Relaxed point defects in Hf3TiO8 (P-1)

Each is one defect in a periodic cell, named by the atoms that it adds and removes. Nearby atoms may have rearranged, and its site needn't be the most stable one. Unless it was free, the lattice is the bulk crystal's, which may come from another functional.

Cr in place of one Hf atom (CrHf23O64Ti8, charge +2), loosely relaxed in HSE06:
96
Lattice="1.7164 -10.3785 -0.0074 -9.2295 -5.2284 0.0051 0.9972 -5.0406 -10.205" pbc="T T T"
Hf -3.209 -16.951 -9.981
Hf 0.975 -11.83 -9.96
Hf 0.162 -6.66 -10.024
Hf -3.992 -11.772 -9.946
O -4.844 -13.605 -9.379
O -5.664 -8.464 -9.355
O 0.22 -13.661 -9.304
O -0.669 -8.439 -9.269
O -8.109 -10.178 -9.078
O -7.21 -15.397 -8.974
O -2.148 -15.321 -8.962
O -2.995 -10.153 -8.966
O -7.518 -12.763 -8.866
O -6.69 -17.946 -8.782
O -2.527 -12.702 -8.842
O -3.381 -7.513 -8.837
O -5.377 -11.071 -8.617
O -4.491 -16.25 -8.526
O -0.295 -11.104 -8.485
O -1.142 -5.875 -8.522
Hf -3.658 -14.377 -7.874
Hf 1.418 -14.387 -7.853
Hf -4.518 -9.223 -7.882
Hf 0.508 -9.221 -7.847
Ti -2.618 -6.124 -7.457
Ti -5.97 -16.537 -7.403
Ti -6.847 -11.433 -7.439
Ti -1.766 -11.368 -7.355
O -6.201 -9.639 -6.774
O -5.336 -14.787 -6.747
O -0.247 -14.776 -6.703
O -1.154 -9.626 -6.7
O -2.522 -15.644 -6.37
O -3 -13.06 -6.373
O -3.414 -10.483 -6.387
O 1.665 -10.478 -6.391
O 1.102 -7.855 -6.408
O 0.821 -5.306 -6.424
O -4.014 -7.911 -6.349
O 1.979 -13.103 -6.214
O -5.784 -12.158 -6.127
O -1.667 -6.97 -6.094
O -4.97 -17.347 -6.035
O -0.724 -12.134 -5.992
Hf -6.606 -13.997 -5.325
Hf -1.481 -14.003 -5.29
Hf -7.376 -8.906 -5.346
Hf -2.452 -8.822 -5.311
Hf -4.946 -6.624 -4.954
Hf -4.087 -11.806 -4.918
Hf 0.032 -6.547 -4.927
Hf 0.969 -11.725 -4.839
O -4.876 -13.644 -4.155
O -0.743 -8.418 -4.163
O -5.774 -8.444 -4.108
O -1.426 -3.214 -4.021
O -7.41 -15.21 -3.905
O -7.656 -12.675 -3.891
O -2.575 -12.781 -3.806
O -3.123 -10.166 -3.844
O -8.219 -10.063 -3.845
O -3.46 -7.562 -3.846
O -4.017 -4.959 -3.831
O -5.385 -11.014 -3.527
O -0.346 -10.981 -3.487
O -1.225 -5.87 -3.453
O -8.311 -7.152 -3.421
O -6.273 -5.762 -3.418
Ti 0.282 -9.218 -2.89
Ti -3.744 -14.358 -2.843
Ti -4.755 -9.297 -2.796
Ti -0.601 -4.185 -2.648
Hf -7.026 -11.478 -2.367
Hf -1.992 -11.409 -2.331
Hf -2.908 -6.29 -2.316
Cr -7.62 -6.115 -2.315
O -5.365 -14.769 -1.791
O -6.253 -9.598 -1.693
O -1.174 -9.577 -1.681
O -2.143 -4.447 -1.647
O -7.325 -15.96 -1.373
O -3.17 -13.134 -1.373
O 1.053 -8.07 -1.384
O -4.044 -7.951 -1.359
O -3.53 -10.519 -1.24
O -6.842 -6.992 -1.181
O 0.674 -5.451 -1.249
O -4.458 -5.337 -1.236
O 0.036 -3.029 -1.202
O -5.897 -12.235 -0.901
O -0.838 -12.211 -0.895
O -1.728 -7.03 -0.864
Hf -6.62 -14.133 -0.252
Hf -7.576 -9.038 -0.206
Hf -2.464 -8.902 -0.23
Hf -3.36 -3.691 -0.188

Cr in place of one Hf atom (CrHf23O64Ti8, charge +1, atomic moments summing to 0.9 μB), loosely relaxed in HSE06:
96
Lattice="1.7164 -10.3785 -0.0074 -9.2295 -5.2284 0.0051 0.9972 -5.0406 -10.205" pbc="T T T"
Hf -3.218 -16.962 -9.985
Hf 0.98 -11.815 -9.955
Hf 0.174 -6.623 -10.046
Hf -3.998 -11.761 -9.943
O -4.849 -13.592 -9.381
O -5.671 -8.477 -9.359
O 0.223 -13.657 -9.305
O -0.666 -8.444 -9.279
O -7.209 -15.38 -8.962
O -2.148 -15.316 -8.966
O -8.079 -10.173 -9.025
O -3.013 -10.141 -8.967
O -7.525 -12.747 -8.873
O -6.691 -17.939 -8.804
O -2.526 -12.695 -8.847
O -3.39 -7.507 -8.84
O -5.378 -11.069 -8.591
O -4.498 -16.241 -8.546
O -0.287 -11.095 -8.484
O -1.138 -5.872 -8.525
Hf -3.663 -14.376 -7.884
Hf -4.535 -9.217 -7.867
Hf 0.509 -9.203 -7.853
Hf 1.426 -14.378 -7.85
Ti -2.608 -6.129 -7.454
Ti -5.973 -16.542 -7.397
Ti -6.855 -11.394 -7.411
Ti -1.748 -11.369 -7.335
O -5.331 -14.784 -6.749
O -0.252 -14.775 -6.718
O -6.213 -9.621 -6.731
O -1.145 -9.617 -6.698
O -2.521 -15.643 -6.378
O -3.016 -13.06 -6.379
O -3.402 -10.481 -6.38
O 1.674 -10.461 -6.362
O -3.985 -7.911 -6.352
O 1.111 -7.838 -6.411
O 0.803 -5.276 -6.384
O 1.98 -13.067 -6.27
O -4.935 -17.35 -6.085
O -5.784 -12.154 -6.111
O -1.647 -6.965 -6.085
O -0.723 -12.14 -6.002
Hf -6.603 -14 -5.319
Hf -1.484 -13.996 -5.302
Hf -7.419 -8.837 -5.274
Hf -2.432 -8.82 -5.301
Hf -4.937 -6.618 -4.95
Hf -4.088 -11.799 -4.916
Hf 0.049 -6.556 -4.906
Hf 1.036 -11.742 -4.79
O -4.869 -13.648 -4.159
O -5.733 -8.458 -4.117
O -0.708 -8.44 -4.147
O -1.466 -3.242 -4.054
O -7.35 -15.227 -3.855
O -7.623 -12.678 -3.89
O -2.575 -12.778 -3.816
O -3.115 -10.161 -3.838
O -8.208 -10.086 -3.817
O -3.43 -7.545 -3.85
O -3.996 -4.953 -3.834
O -8.322 -7.282 -3.613
O -5.37 -11.024 -3.503
O -0.332 -11.001 -3.477
O -6.26 -5.787 -3.498
O -1.202 -5.863 -3.443
Ti -3.748 -14.388 -2.86
Ti -4.747 -9.3 -2.788
Ti 0.306 -9.262 -2.847
Ti -0.58 -4.132 -2.675
Hf -7.027 -11.476 -2.359
Hf -1.994 -11.419 -2.332
Hf -2.886 -6.278 -2.317
Cr -7.609 -6.099 -2.343
O -5.368 -14.801 -1.8
O -6.249 -9.593 -1.685
O -1.178 -9.586 -1.672
O -2.128 -4.43 -1.658
O -3.17 -13.146 -1.384
O -4.04 -7.951 -1.359
O 1.043 -8.047 -1.381
O 1.775 -10.693 -1.346
O -3.532 -10.523 -1.241
O -6.874 -6.97 -1.172
O 0.682 -5.435 -1.232
O -4.447 -5.344 -1.241
O 0.039 -3.006 -1.216
O -5.892 -12.26 -0.916
O -0.855 -12.208 -0.884
O -1.723 -7.027 -0.86
Hf -6.642 -14.16 -0.267
Hf -7.583 -9.019 -0.206
Hf -2.466 -8.899 -0.228
Hf -3.352 -3.692 -0.192

Cr in place of one Hf atom (CrHf23O64Ti8, atomic moments summing to 1.8 μB), loosely relaxed in HSE06:
96
Lattice="1.7164 -10.3785 -0.0074 -9.2295 -5.2284 0.0051 0.9972 -5.0406 -10.205" pbc="T T T"
Hf -3.202 -16.96 -9.976
Hf 0.995 -11.782 -9.972
Hf -4.083 -11.749 -10.004
Hf 0.169 -6.602 -10.035
O -4.849 -13.606 -9.374
O 0.225 -13.643 -9.317
O -5.675 -8.457 -9.318
O -0.661 -8.445 -9.288
O -7.203 -15.354 -8.973
O -2.155 -15.31 -8.972
O -8.077 -10.164 -9.009
O -3.042 -10.136 -8.991
O -2.542 -12.685 -8.866
O -6.693 -17.92 -8.809
O -7.548 -12.73 -8.84
O -3.38 -7.502 -8.831
O -4.491 -16.249 -8.53
O -5.375 -11.077 -8.543
O -0.288 -11.088 -8.497
O -1.143 -5.882 -8.515
Hf -3.675 -14.375 -7.891
Hf 1.4 -14.389 -7.858
Hf -4.536 -9.223 -7.855
Hf 0.519 -9.201 -7.86
Ti -5.981 -16.55 -7.409
Ti -6.852 -11.388 -7.391
Ti -1.767 -11.37 -7.373
Ti -2.624 -6.151 -7.433
O -5.344 -14.788 -6.749
O -0.291 -14.783 -6.738
O -6.219 -9.626 -6.715
O -1.163 -9.613 -6.726
O -2.546 -15.67 -6.377
O -3.061 -13.074 -6.38
O -3.407 -10.489 -6.368
O 1.111 -7.88 -6.373
O 0.783 -5.295 -6.371
O 1.957 -13.091 -6.311
O 1.66 -10.483 -6.348
O -3.973 -7.907 -6.35
O -4.973 -17.357 -6.068
O -5.809 -12.176 -6.073
O -1.641 -6.973 -6.072
O -0.755 -12.152 -6.036
Hf -6.594 -14.051 -5.296
Hf -1.536 -14.017 -5.309
Hf -2.421 -8.83 -5.296
Hf -7.461 -8.853 -5.247
Hf -4.099 -11.815 -4.905
Hf -4.967 -6.635 -4.928
Hf 0.065 -6.614 -4.891
Hf 1.016 -11.819 -4.813
O -4.871 -13.68 -4.137
O -5.735 -8.486 -4.125
O -0.691 -8.491 -4.14
O -1.552 -3.285 -4.108
O -7.241 -15.373 -3.814
O -7.621 -12.788 -3.833
O -2.577 -12.767 -3.823
O -8.167 -10.195 -3.825
O -3.115 -10.163 -3.834
O -3.433 -7.551 -3.847
O -4.031 -4.974 -3.84
O -8.454 -7.579 -3.669
O -5.361 -11.054 -3.481
O -0.307 -11.028 -3.464
O -1.185 -5.851 -3.466
O -6.309 -5.839 -3.483
Ti -3.803 -14.438 -2.802
Ti -4.739 -9.3 -2.783
Ti 0.34 -9.304 -2.801
Ti -0.524 -4.063 -2.741
Cr -7.71 -6.072 -2.365
Hf -7.033 -11.484 -2.346
Hf -1.996 -11.423 -2.337
Hf -2.856 -6.249 -2.34
O -5.32 -14.803 -1.689
O -6.238 -9.598 -1.694
O -1.168 -9.574 -1.681
O -2.102 -4.389 -1.701
O -3.167 -13.138 -1.372
O 1.041 -8.003 -1.351
O -4.039 -7.947 -1.37
O 1.668 -10.598 -1.344
O -4.418 -5.328 -1.268
O -3.521 -10.512 -1.24
O 0.685 -5.381 -1.246
O 0.018 -2.937 -1.235
O -6.879 -6.968 -1.04
O -5.889 -12.245 -0.891
O -0.867 -12.187 -0.869
O -1.717 -7.008 -0.87
Hf -7.567 -8.928 -0.254
Hf -6.637 -14.138 -0.239
Hf -2.478 -8.873 -0.224
Hf -3.332 -3.695 -0.21

Cr in place of one Hf atom (CrHf23O64Ti8, charge -1, atomic moments summing to 2.7 μB), loosely relaxed in HSE06:
96
Lattice="1.7164 -10.3785 -0.0074 -9.2295 -5.2284 0.0051 0.9972 -5.0406 -10.205" pbc="T T T"
Hf -3.197 -16.973 -9.983
Hf -4.137 -11.763 -10.038
Hf 1.003 -11.764 -9.977
Hf 0.165 -6.584 -10.038
O -4.83 -13.638 -9.358
O 0.236 -13.639 -9.325
O -5.671 -8.477 -9.329
O -0.663 -8.449 -9.295
O -7.201 -15.344 -8.978
O -2.146 -15.319 -8.972
O -8.053 -10.163 -8.977
O -3.049 -10.137 -8.993
O -2.533 -12.694 -8.862
O -6.691 -17.915 -8.815
O -7.56 -12.723 -8.826
O -3.38 -7.503 -8.823
O -4.476 -16.268 -8.516
O -5.362 -11.093 -8.501
O -0.288 -11.085 -8.504
O -1.14 -5.881 -8.511
Hf -3.662 -14.385 -7.885
Hf 1.401 -14.388 -7.862
Hf -4.533 -9.227 -7.854
Hf 0.52 -9.198 -7.871
Ti -5.978 -16.55 -7.408
Ti -6.856 -11.381 -7.395
Ti -1.781 -11.374 -7.393
Ti -2.626 -6.155 -7.43
O -5.347 -14.785 -6.758
O -0.293 -14.78 -6.746
O -6.226 -9.614 -6.718
O -1.167 -9.61 -6.737
O -2.541 -15.674 -6.379
O -3.064 -13.078 -6.382
O -3.403 -10.498 -6.367
O 1.657 -10.482 -6.355
O -3.956 -7.919 -6.351
O 1.102 -7.882 -6.369
O 0.773 -5.288 -6.358
O 1.956 -13.083 -6.331
O -4.972 -17.348 -6.059
O -5.821 -12.171 -6.06
O -1.639 -6.968 -6.064
O -0.76 -12.148 -6.048
Hf -6.597 -14.048 -5.3
Hf -1.534 -14.018 -5.308
Hf -2.408 -8.838 -5.295
Hf -7.467 -8.844 -5.246
Hf -4.101 -11.827 -4.903
Hf -4.954 -6.63 -4.907
Hf 0.07 -6.62 -4.882
Hf 1.001 -11.821 -4.828
O -4.868 -13.692 -4.164
O -5.725 -8.505 -4.141
O -0.679 -8.503 -4.137
O -1.55 -3.293 -4.12
O -7.255 -15.373 -3.828
O -7.61 -12.783 -3.831
O -2.572 -12.766 -3.831
O -8.157 -10.196 -3.824
O -3.113 -10.17 -3.835
O -3.421 -7.568 -3.838
O -3.962 -4.975 -3.849
O -8.47 -7.592 -3.712
O -5.35 -11.066 -3.469
O -0.311 -11.045 -3.456
O -6.189 -5.86 -3.471
O -1.168 -5.859 -3.453
Ti -3.838 -14.507 -2.812
Ti -4.731 -9.298 -2.788
Ti 0.341 -9.325 -2.763
Ti -0.517 -4.057 -2.735
Cr -7.803 -6.043 -2.434
Hf -7.034 -11.475 -2.34
Hf -2.006 -11.437 -2.333
Hf -2.853 -6.245 -2.342
O -5.36 -14.771 -1.718
O -6.228 -9.597 -1.703
O -1.189 -9.568 -1.687
O -2.094 -4.383 -1.7
O -3.167 -13.138 -1.364
O -4.025 -7.951 -1.372
O 1.03 -7.966 -1.352
O 1.545 -10.54 -1.293
O 0.681 -5.351 -1.254
O -4.405 -5.325 -1.267
O 0.011 -2.909 -1.25
O -3.527 -10.513 -1.236
O -5.901 -12.232 -0.872
O -0.879 -12.184 -0.859
O -6.849 -6.991 -0.941
O -1.714 -7 -0.866
Hf -7.541 -8.869 -0.273
Hf -6.649 -14.143 -0.25
Hf -2.48 -8.866 -0.213
Hf -3.34 -3.697 -0.213

Cr in place of one Hf atom (CrHf23O64Ti8, charge -2, atomic moments summing to 1.8 μB), loosely relaxed in HSE06:
96
Lattice="1.7164 -10.3785 -0.0074 -9.2295 -5.2284 0.0051 0.9972 -5.0406 -10.205" pbc="T T T"
Hf -3.189 -16.953 -9.993
Hf -4.125 -11.754 -10.039
Hf 1.018 -11.75 -9.989
Hf 0.173 -6.564 -10.044
O -4.828 -13.628 -9.366
O 0.242 -13.613 -9.317
O -5.663 -8.463 -9.329
O -0.656 -8.432 -9.308
O -7.19 -15.331 -8.988
O -2.138 -15.305 -8.981
O -8.044 -10.141 -8.973
O -3.044 -10.119 -9.003
O -2.538 -12.673 -8.853
O -6.68 -17.899 -8.801
O -7.555 -12.707 -8.841
O -3.369 -7.491 -8.835
O -4.469 -16.257 -8.516
O -5.359 -11.078 -8.509
O -0.287 -11.066 -8.515
O -1.135 -5.858 -8.529
Hf -3.658 -14.369 -7.895
Hf 1.405 -14.369 -7.862
Hf -4.521 -9.215 -7.852
Hf 0.526 -9.187 -7.883
Ti -5.979 -16.539 -7.407
Ti -6.855 -11.365 -7.394
Ti -1.778 -11.356 -7.408
Ti -2.628 -6.134 -7.445
O -5.347 -14.771 -6.765
O -0.296 -14.758 -6.761
O -1.176 -9.584 -6.773
O -6.221 -9.6 -6.721
O -2.543 -15.656 -6.388
O -3.073 -13.077 -6.38
O -3.401 -10.493 -6.378
O 1.642 -10.466 -6.375
O -3.958 -7.9 -6.362
O 1.115 -7.864 -6.39
O 0.775 -5.279 -6.361
O 1.959 -13.069 -6.329
O -4.975 -17.332 -6.05
O -5.814 -12.158 -6.066
O -0.76 -12.138 -6.069
O -1.648 -6.93 -6.089
Hf -6.6 -14.041 -5.302
Hf -1.531 -14.001 -5.314
Hf -2.383 -8.817 -5.292
Hf -7.472 -8.842 -5.245
Hf -4.094 -11.813 -4.909
Hf -4.944 -6.621 -4.916
Hf 0.061 -6.635 -4.876
Hf 0.996 -11.806 -4.825
O -4.863 -13.686 -4.176
O -0.71 -8.451 -4.22
O -5.725 -8.497 -4.147
O -1.537 -3.301 -4.145
O -7.173 -15.416 -3.866
O -3.945 -4.964 -3.86
O -7.593 -12.782 -3.831
O -2.575 -12.758 -3.835
O -8.15 -10.193 -3.825
O -3.123 -10.157 -3.847
O -3.425 -7.552 -3.841
O -8.468 -7.604 -3.701
O -5.353 -11.06 -3.475
O -0.325 -11.069 -3.499
O -6.166 -5.85 -3.468
O -1.162 -5.846 -3.449
Ti -3.827 -14.484 -2.823
Ti -4.725 -9.299 -2.792
Ti 0.413 -9.318 -2.758
Ti -0.504 -4.043 -2.749
Cr -7.792 -6.029 -2.446
Hf -7.039 -11.47 -2.338
Hf -1.983 -11.398 -2.343
Hf -2.845 -6.234 -2.345
O -5.347 -14.75 -1.731
O -6.233 -9.587 -1.711
O -1.24 -9.573 -1.658
O -2.09 -4.365 -1.713
O -3.155 -13.122 -1.366
O -4.024 -7.936 -1.376
O 1.585 -10.53 -1.282
O 1.059 -7.892 -1.29
O -4.399 -5.314 -1.272
O 0.679 -5.316 -1.263
O 0.014 -2.887 -1.258
O -3.563 -10.508 -1.249
O -5.87 -12.216 -0.884
O -0.866 -12.176 -0.869
O -6.835 -6.98 -0.943
O -1.708 -6.979 -0.867
Hf -6.64 -14.119 -0.253
Hf -7.54 -8.851 -0.282
Hf -2.465 -8.863 -0.241
Hf -3.33 -3.683 -0.228
